Relaxed structures: P-3m1 SiTe2(01-11) on R-3m LaCuO2(01-12)

5 cells of SiTe2(01-11) on 6 of LaCuO2(01-12), with [1-213] along [2-1-10]; the film is strained by +0.8% and −3.1% in the plane and +1.4% along its normal. The learned potential PET-MAD placed the film on the substrate, for up to three pairs of terminations. DFT then relaxed up to 6 Å on each side of the interface, with the rest of the substrate held and the rest of the film rigid, and the same atoms of each slab alone.

The interface (36 Cu, 36 La, 72 O, 20 Si and 40 Te atoms), relaxed in r2SCAN+rVV10:
204
Lattice="-7.6638 0 0 -3.8319 -18.1618 0 0 0 43.2" pbc="T T F"
O -7.66 -13.512 6.951
O -3.828 -13.512 6.951
O -7.66 -7.459 6.951
O -3.828 -7.459 6.951
O -7.66 -1.405 6.951
O -3.828 -1.405 6.951
La -9.576 -12.312 7.435
La -5.744 -12.312 7.435
La -5.744 -6.258 7.435
La -1.912 -6.258 7.435
La -5.744 -0.204 7.435
La -1.912 -0.204 7.435
Cu -7.657 -15.198 7.526
Cu -3.825 -15.198 7.526
Cu -7.657 -9.144 7.526
Cu -3.825 -9.144 7.526
Cu -7.657 -3.09 7.526
Cu -3.825 -3.09 7.526
O -7.659 -16.92 8.03
O -3.827 -16.92 8.03
O -7.659 -10.866 8.03
O -3.827 -10.866 8.03
O -7.659 -4.812 8.03
O -3.827 -4.812 8.03
O -9.575 -12.305 9.785
O -5.743 -12.305 9.785
O -5.743 -6.251 9.785
O -1.911 -6.251 9.785
O -5.743 -0.198 9.785
O -1.911 -0.198 9.785
La -7.663 -16.98 10.429
La -3.831 -16.98 10.429
La -7.663 -10.926 10.429
La -3.831 -10.926 10.429
La -7.663 -4.872 10.429
La -3.831 -4.872 10.429
Cu -9.576 -13.976 10.454
Cu -5.744 -13.976 10.454
Cu -5.744 -7.923 10.454
Cu -1.912 -7.923 10.454
Cu -5.744 -1.869 10.454
Cu -1.912 -1.869 10.454
O -9.579 -15.653 11.099
O -5.747 -15.653 11.099
O -9.579 -9.6 11.099
O -5.747 -9.6 11.099
O -5.747 -3.546 11.099
O -1.915 -3.546 11.099
O -7.664 -17.098 12.863
O -3.832 -17.098 12.863
O -7.664 -11.044 12.863
O -3.832 -11.044 12.863
O -7.664 -4.99 12.863
O -3.832 -4.99 12.863
La -9.58 -15.746 13.52
La -5.748 -15.746 13.52
Cu -7.664 -12.719 13.52
Cu -3.832 -12.719 13.52
La -9.58 -9.692 13.52
La -5.748 -9.692 13.52
Cu -7.664 -6.665 13.52
Cu -3.832 -6.665 13.52
La -5.748 -3.638 13.52
La -1.916 -3.638 13.52
Cu -7.664 -0.611 13.52
Cu -3.832 -0.611 13.52
O -7.664 -14.394 14.178
O -3.832 -14.394 14.178
O -7.664 -8.34 14.178
O -3.832 -8.34 14.178
O -7.664 -2.286 14.178
O -3.832 -2.286 14.178
O -9.58 -15.885 15.952
O -5.748 -15.885 15.952
O -9.58 -9.832 15.952
O -5.748 -9.832 15.952
O -5.748 -3.777 15.952
O -1.916 -3.777 15.952
Cu -9.58 -17.56 16.609
Cu -5.748 -17.56 16.609
La -7.664 -14.533 16.609
La -3.832 -14.533 16.609
Cu -9.58 -11.506 16.609
Cu -5.748 -11.506 16.609
La -7.664 -8.479 16.609
La -3.832 -8.479 16.609
Cu -5.748 -5.452 16.609
Cu -1.916 -5.452 16.609
La -7.664 -2.425 16.609
La -3.832 -2.425 16.609
O -9.58 -13.181 17.267
O -5.748 -13.181 17.267
O -5.748 -7.127 17.267
O -1.916 -7.127 17.267
O -5.748 -1.073 17.267
O -1.916 -1.073 17.267
O -3.81 -8.593 19.037
O -7.67 -2.562 19.036
O -3.82 -2.558 19.037
O -7.671 -14.617 19.05
O -3.858 -14.639 19.062
O -7.655 -8.633 19.051
Cu -7.67 -16.295 19.685
Cu -3.837 -16.307 19.743
La -9.603 -13.318 19.69
La -5.767 -13.272 19.695
Cu -3.814 -10.246 19.701
La -5.738 -7.246 19.702
La -1.887 -7.224 19.705
Cu -7.648 -4.215 19.731
Cu -3.82 -4.218 19.712
La -5.749 -1.214 19.707
La -1.907 -1.187 19.695
Cu -7.69 -10.274 19.776
O -7.67 -17.973 20.312
O -3.815 -17.986 20.386
O -3.834 -11.914 20.36
O -7.63 -5.885 20.399
O -3.818 -5.895 20.363
O -7.712 -11.947 20.453
O -5.727 -13.283 22.142
O -5.726 -7.479 22.083
O -1.86 -7.403 22.102
O -5.723 -1.337 22.08
O -1.938 -1.348 22.072
O -9.695 -13.428 22.163
Cu -5.692 -15.047 22.514
Cu -9.515 -9.11 22.614
Cu -5.706 -3.06 22.578
Cu -1.917 -3.058 22.584
La -7.639 -18.015 22.68
Cu -9.676 -15.157 22.652
La -3.814 -11.958 22.706
La -3.798 -6.015 22.734
La -3.834 -18.118 22.776
La -7.771 -12.18 22.805
La -7.624 -5.976 22.791
O -5.692 -16.772 22.888
Cu -5.839 -9.071 22.852
O -5.701 -4.751 23.126
O -1.88 -4.742 23.126
O -9.6 -16.847 23.173
O -9.546 -10.801 23.167
O -5.875 -10.672 23.787
Si -5.777 -10.469 25.44
Te -3.345 -9.123 25.725
Te -5.024 -1.427 25.729
Te -2.251 -1.21 25.718
Te -7.816 -15.638 25.801
Te -7.006 -8.059 25.91
Te -3.291 -5.401 26.042
Te -4.428 -12.716 26.066
Te -8.174 -11.772 26.244
Te -3.798 -16.466 26.54
Si -6.646 -13.658 26.782
Si -4.735 -7.35 26.762
Si -4.92 -3.646 26.847
Si -6.129 -17.175 26.928
Te -7.231 -4.504 26.851
Te -5.724 -10.45 29.11
Te -4.104 -3.248 29.226
Te -6.952 -17.754 29.296
Te -6.221 -14.086 29.265
Te -4.903 -6.931 29.288
Si -6.524 -4.625 29.554
Si -8.511 -15.537 29.686
Te -10.02 -13.315 29.656
Si -7.816 -11.856 29.719
Si -7.117 -8.366 29.738
Si -5.563 -1.003 29.684
Te -10.892 -16.833 29.827
Te -9.415 -9.683 29.777
Te -7.87 -2.331 29.832
Te -8.678 -6.074 29.856
Te -8.241 -15.617 32.29
Te -7.474 -11.985 32.29
Te -6.708 -8.352 32.29
Te -5.942 -4.72 32.29
Te -5.175 -1.088 32.29
Si -10.46 -17.079 32.553
Si -9.694 -13.447 32.553
Si -8.927 -9.814 32.553
Si -8.161 -6.182 32.553
Si -7.395 -2.55 32.553
Te -4.452 -14.577 32.7
Te -3.686 -10.945 32.7
Te -2.92 -7.313 32.7
Te -2.153 -3.68 32.7
Te -1.387 -0.048 32.7
Si -5.034 -17.628 35.164
Si -4.268 -13.995 35.164
Si -3.502 -10.363 35.164
Si -2.735 -6.73 35.164
Si -1.969 -3.098 35.164
Te -10.191 -17.523 35.307
Te -9.424 -13.89 35.307
Te -8.658 -10.258 35.307
Te -7.892 -6.625 35.307
Te -7.125 -2.993 35.307
Te -5.892 -15.547 36.283
Te -5.126 -11.914 36.283
Te -4.359 -8.282 36.283
Te -3.593 -4.65 36.283
Te -2.827 -1.017 36.283

The strained slab of P-3m1 SiTe2(01-11) alone (20 Si and 40 Te atoms), relaxed in r2SCAN+rVV10:
60
Lattice="-7.6638 0 0 -3.8319 -18.1618 0 0 0 24" pbc="T T F"
Te -6.086 -16.508 6.606
Te -2.854 -2.006 6.742
Te -3.338 -5.695 6.831
Te -4.59 -13.022 6.87
Te -3.805 -9.361 6.903
Te -8.722 -13.464 7.214
Te -7.935 -10.544 7.216
Si -6.502 -14.338 7.802
Si -5.514 -10.92 7.844
Te -7.376 -7.661 7.768
Si -7.51 -18.092 7.907
Si -4.873 -7.343 7.931
Si -4.338 -3.659 7.91
Te -6.802 -4.006 7.952
Te -6.137 -0.067 7.966
Te -6.127 -14.267 10.32
Te -6.955 -17.842 10.376
Te -5.404 -10.599 10.363
Te -4.695 -6.912 10.427
Te -3.976 -3.247 10.386
Si -7.029 -8.289 10.646
Si -6.321 -4.601 10.604
Si -5.551 -0.945 10.619
Si -8.485 -15.565 10.801
Si -7.728 -11.979 10.794
Te -9.241 -9.758 10.845
Te -9.999 -13.345 10.859
Te -8.511 -6.054 10.925
Te -10.797 -16.884 10.982
Te -7.769 -2.381 10.966
Te -8.124 -15.677 13.373
Te -7.358 -12.045 13.373
Te -6.591 -8.412 13.373
Te -5.825 -4.78 13.373
Te -5.059 -1.147 13.373
Si -10.344 -17.139 13.637
Si -9.577 -13.507 13.637
Si -8.811 -9.874 13.637
Si -8.044 -6.242 13.637
Si -7.278 -2.61 13.637
Te -4.336 -14.637 13.783
Te -3.57 -11.005 13.783
Te -2.803 -7.373 13.783
Te -2.037 -3.74 13.783
Te -1.27 -0.108 13.783
Si -4.918 -17.687 16.247
Si -4.152 -14.055 16.247
Si -3.385 -10.423 16.247
Si -2.619 -6.79 16.247
Si -1.852 -3.158 16.247
Te -10.074 -17.582 16.39
Te -9.308 -13.95 16.39
Te -8.542 -10.318 16.39
Te -7.775 -6.685 16.39
Te -7.009 -3.053 16.39
Te -5.776 -15.607 17.366
Te -5.009 -11.974 17.366
Te -4.243 -8.342 17.366
Te -3.477 -4.71 17.366
Te -2.71 -1.077 17.366
